Relaxed structures from a DFT study of interstitial H in amorphous In-Ga-Zn oxide (In:Ga:Zn = 3:1:2)

They can include metastable forms and reference structures, such as a clean host or a free molecule. Learned potentials proposed many of the starting structures, and made any amorphous part.

A periodic cell (Ga12HIn36O96Zn24, charge -1), relaxed in HSE06:
169
Lattice="12.9662 0 0 0 12.9662 0 0 0 12.9662" pbc="T T T"
Ga 0.748 0.597 0.121
O 6.761 8.551 0.126
Ga 9.077 11.838 0.13
In 10.51 2.011 0.412
In 12.127 5.428 0.636
Zn 7.304 1.881 0.681
O 8.783 3.077 0.717
O 6.047 5.582 0.829
O 0.949 4.415 0.893
O 5.829 11.769 0.966
Zn 4.003 1.329 1.051
Zn 8.728 4.941 1.09
H 6.681 12.288 1.126
O 7.981 0.113 1.173
In 11.014 9.43 1.2
O 12.802 12.365 1.212
O 2.126 0.965 1.257
Zn 4.824 4.254 1.495
O 9.298 8.338 1.541
In 0.895 10.616 1.51
O 5.693 2.457 1.662
O 11.91 7.333 1.725
In 3.634 9.321 1.661
O 4.484 7.492 1.806
O 9.79 11.201 1.803
O 10.595 4.848 1.939
In 6.737 7.493 1.93
O 1.632 8.57 1.896
O 10.403 1.333 2.453
Ga 1.622 4.14 2.61
O 8.173 6.03 2.608
O 3.354 4.807 2.678
In 4.586 11.577 2.683
In 10.123 6.878 2.829
O 12.139 10.261 2.849
Zn 0.499 7.362 2.925
In 11.42 12.358 2.877
Zn 8.653 0.384 3.013
O 4.134 0.627 3.026
Zn 10.138 3.26 3.038
O 7.003 9.363 2.988
O 2.201 11.282 3.055
In 1.891 0.54 3.32
O 0.536 5.452 3.37
In 8.856 10.101 3.511
O 1.325 2.619 3.583
In 5.598 1.977 3.709
In 3.947 6.538 3.697
O 6 6.854 3.924
O 7.005 0.553 4.06
O 8.528 3.43 4.174
In 7.157 5.093 4.198
O 9.672 12.009 4.234
O 12.846 0.17 4.255
O 10.043 8.571 4.346
Zn 2.048 9.637 4.34
O 5.503 3.833 4.538
O 11.365 3.421 4.639
O 10.803 6.017 4.578
O 3.765 8.577 4.62
Zn 11.854 9.395 4.632
Ga 12.334 5.014 4.708
O 0.574 8.277 4.688
In 5.93 9.05 4.697
O 5.11 11.154 4.687
Zn 12.752 2.073 4.769
O 2.411 0.413 5.383
O 7.684 10.357 5.504
In 6.751 12.232 5.647
O 3.561 6.058 5.681
In 9.563 3.841 5.885
O 8.104 5.669 5.943
O 1.733 10.745 5.903
In 3.564 11.755 6.004
O 11.679 10.657 6.071
O 0.274 5.606 6.171
In 10.116 7.064 6.187
In 4.301 4.264 6.336
In 10.01 11.906 6.342
In 0.275 12.216 6.301
Ga 0.498 7.399 6.375
O 6.122 8.067 6.55
O 0.229 2.583 6.6
O 4.33 2.211 6.686
O 8.305 0.072 6.772
In 3.993 7.866 6.767
In 2.181 1.889 6.862
O 11.504 0.183 7.023
O 11.825 8.014 6.964
O 5.219 12.512 7.093
O 10.404 5.169 7.186
Ga 7.076 6.555 7.224
Zn 7.88 9.502 7.233
O 1.919 7.953 7.414
O 3.866 10.078 7.426
O 5.725 5.164 7.518
O 8.758 7.805 7.491
O 9.817 2.573 7.601
O 2.414 3.897 7.599
Zn 0.468 4.517 7.755
Zn 1.94 9.913 7.765
O 1.45 0.255 7.942
Zn 11.849 1.876 7.869
Ga 8.688 1.193 8.14
In 11.557 9.745 8.136
O 9.577 10.527 8.069
In 5.284 1.302 8.301
O 0.383 10.739 8.38
O 7.173 2.156 8.642
Ga 10.36 4.311 8.776
O 4.33 7.529 8.837
O 6.782 10.083 8.793
In 4.928 11.082 8.919
O 12.073 3.673 8.991
O 0.518 6.167 9.124
O 7.15 6.685 9.117
Zn 2.655 3.511 9.446
Zn 9.088 7.391 9.412
In 5.24 5.645 9.483
In 2.365 7.023 9.455
O 9.092 0.045 9.556
In 0.54 12.407 9.645
O 5.66 12.793 9.743
O 11.973 1.155 9.844
O 3.927 2.032 9.778
O 10.459 6.02 9.831
O 11.515 8.576 9.91
In 8.463 10.86 9.887
O 3.013 11.454 9.95
O 9.229 3.65 10.132
Ga 12.133 6.848 10.143
In 6.239 8.402 10.125
O 3.301 5.218 10.17
Ga 7.581 2.95 10.26
O 11.613 11.51 10.254
Ga 10.658 0.073 10.538
O 1.965 8.681 10.625
O 8.342 8.779 10.573
O 6.263 4.195 10.707
Zn 3.267 0.24 10.88
In 12.48 2.902 10.937
O 1.469 3.322 10.927
O 4.994 9.909 11.021
Ga 3.111 10.043 11.139
O 5.5 6.831 11.275
Zn 11.556 9.927 11.312
O 1.394 0.073 11.436
Zn 9.801 5.032 11.437
In 4.949 2.673 11.505
Zn 6.33 12.945 11.532
O 6.977 1.865 11.641
O 7.637 11.493 11.778
O 12.718 6.653 11.921
Zn 6.87 5.682 12.024
O 11.232 4.045 12.21
In 2.223 4.71 12.213
O 10.067 0.258 12.269
O 4.555 0.723 12.25
O 9.91 10.156 12.386
O 8.675 6.147 12.456
O 2.645 6.659 12.616
In 1.192 8.117 12.593
Zn 8.644 8.454 12.55
Zn 6.182 10.305 12.701
O 12.438 1.835 12.758
O 3.82 3.583 12.905
Zn 4.528 6.773 12.945
O 12.701 9.613 12.896
O 2.556 10.033 12.896

A periodic cell (Ga12In36O96Zn24), relaxed in r2SCAN:
168
Lattice="12.9662 0 0 0 12.9662 0 0 0 12.9662" pbc="T T T"
Zn 4.535 6.97 0.05
Ga 0.771 0.561 0.141
O 6.853 8.565 0.081
Ga 8.953 11.758 0.195
In 10.505 2.026 0.396
Zn 7.274 1.772 0.745
O 8.724 3.009 0.724
In 12.142 5.384 0.664
O 0.983 4.381 0.876
O 5.953 5.748 0.899
O 5.027 11.065 1.036
Zn 4.085 1.186 1.079
Zn 8.742 4.873 1.089
O 2.186 0.898 1.248
In 10.933 9.352 1.228
O 12.813 12.34 1.23
O 7.636 12.859 1.363
Zn 4.841 4.286 1.488
In 0.785 10.527 1.495
O 5.721 2.5 1.7
O 11.808 7.314 1.738
In 3.58 9.722 1.69
O 4.547 7.924 1.809
O 1.599 8.499 1.845
O 9.8 11.244 1.793
O 10.585 4.78 1.948
In 6.85 7.65 1.92
O 9.152 8.439 1.902
O 10.362 1.297 2.44
Ga 1.679 4.165 2.598
O 3.366 4.974 2.612
O 8.166 5.983 2.562
In 5.95 11.926 2.637
In 10.099 6.816 2.916
Zn 0.481 7.327 2.89
O 6.93 9.819 2.934
O 12.076 10.212 2.885
O 2.335 10.99 2.918
In 11.45 12.352 2.889
O 4.337 0.512 2.967
Zn 8.712 0.38 3.054
Zn 10.142 3.216 3.065
In 2.061 0.465 3.28
O 0.472 5.415 3.312
In 8.942 10.059 3.546
O 1.484 2.615 3.572
In 3.991 6.721 3.589
In 5.572 2.017 3.762
O 6.101 7.038 3.861
O 6.967 0.424 4.014
O 0 0.136 4.206
O 8.512 3.381 4.179
In 7.157 5.12 4.169
Zn 2.013 9.554 4.329
O 9.715 12.01 4.252
O 5.488 3.902 4.51
O 10.07 8.507 4.498
O 11.407 3.328 4.626
O 10.757 5.877 4.629
O 3.802 8.668 4.603
O 5.226 11.18 4.608
Zn 12.877 2.053 4.714
Ga 12.349 4.944 4.709
O 0.577 8.208 4.68
In 5.984 9.119 4.7
Zn 11.881 9.349 4.687
O 2.516 0.396 5.322
O 7.77 10.347 5.537
O 3.619 6.124 5.582
O 1.727 10.733 5.845
In 6.776 12.197 5.774
In 9.58 3.847 5.881
O 8.105 5.649 5.93
In 3.612 11.676 5.856
O 11.701 10.641 6.088
O 0.312 5.552 6.156
In 10.157 7.044 6.224
In 4.276 4.314 6.312
In 0.285 12.209 6.297
Ga 0.535 7.346 6.387
In 10.017 11.892 6.368
O 6.17 8.064 6.547
O 4.391 2.229 6.632
O 0.278 2.563 6.568
O 8.326 0.133 6.782
In 2.238 1.866 6.829
In 4.033 7.874 6.753
O 11.516 0.189 7.019
O 11.879 7.983 6.995
O 5.166 12.514 7.085
O 10.422 5.15 7.224
Ga 7.094 6.524 7.235
Zn 7.912 9.447 7.242
O 1.954 7.938 7.408
O 3.866 10.062 7.37
O 5.712 5.166 7.524
O 8.777 7.765 7.521
O 9.847 2.575 7.637
O 2.452 3.895 7.593
Zn 1.94 9.911 7.717
Zn 0.493 4.491 7.764
O 1.448 0.256 7.92
Zn 11.884 1.868 7.857
O 9.578 10.527 8.061
Ga 8.702 1.22 8.192
In 11.563 9.723 8.157
In 5.309 1.321 8.296
O 0.398 10.726 8.386
O 7.191 2.199 8.688
O 6.746 10.099 8.719
Ga 10.375 4.259 8.801
O 4.37 7.527 8.837
In 4.883 11.104 8.891
O 12.112 3.633 8.988
O 0.538 6.147 9.111
O 7.178 6.627 9.133
Zn 2.664 3.479 9.441
Zn 9.122 7.357 9.42
In 5.27 5.606 9.525
In 2.39 7.026 9.463
O 9.069 0.035 9.6
In 0.53 12.401 9.648
O 5.789 12.768 9.684
O 3.95 1.999 9.807
In 8.392 10.898 9.838
O 11.933 1.116 9.879
O 10.476 5.977 9.862
O 11.478 8.527 9.922
O 2.991 11.495 9.936
In 6.191 8.389 10.018
O 9.272 3.609 10.2
O 3.311 5.193 10.166
Ga 12.155 6.811 10.153
Ga 7.606 2.95 10.335
O 11.586 11.475 10.308
O 8.314 8.805 10.46
Ga 10.628 0.038 10.62
O 1.935 8.691 10.621
O 6.3 4.204 10.814
Zn 3.257 0.252 10.914
O 1.509 3.278 10.94
O 4.942 9.9 10.949
In 12.508 2.868 10.95
Ga 3.062 10.073 11.131
O 5.497 6.871 11.296
Zn 11.502 9.869 11.326
O 1.395 0.085 11.439
Zn 9.802 5.038 11.474
Zn 6.358 12.929 11.492
In 4.973 2.648 11.556
O 7.005 1.822 11.692
O 7.564 11.438 11.836
O 12.751 6.591 11.931
Zn 6.846 5.759 12.116
O 11.216 3.996 12.239
In 2.271 4.719 12.202
O 9.935 0.208 12.346
O 4.616 0.642 12.265
Zn 8.634 8.415 12.38
O 9.842 10.008 12.438
O 8.698 6.2 12.498
O 2.703 6.673 12.605
In 1.21 8.093 12.613
Zn 6.068 10.243 12.613
O 12.433 1.773 12.768
O 3.828 3.553 12.943
O 12.62 9.534 12.898
O 2.464 10.091 12.879
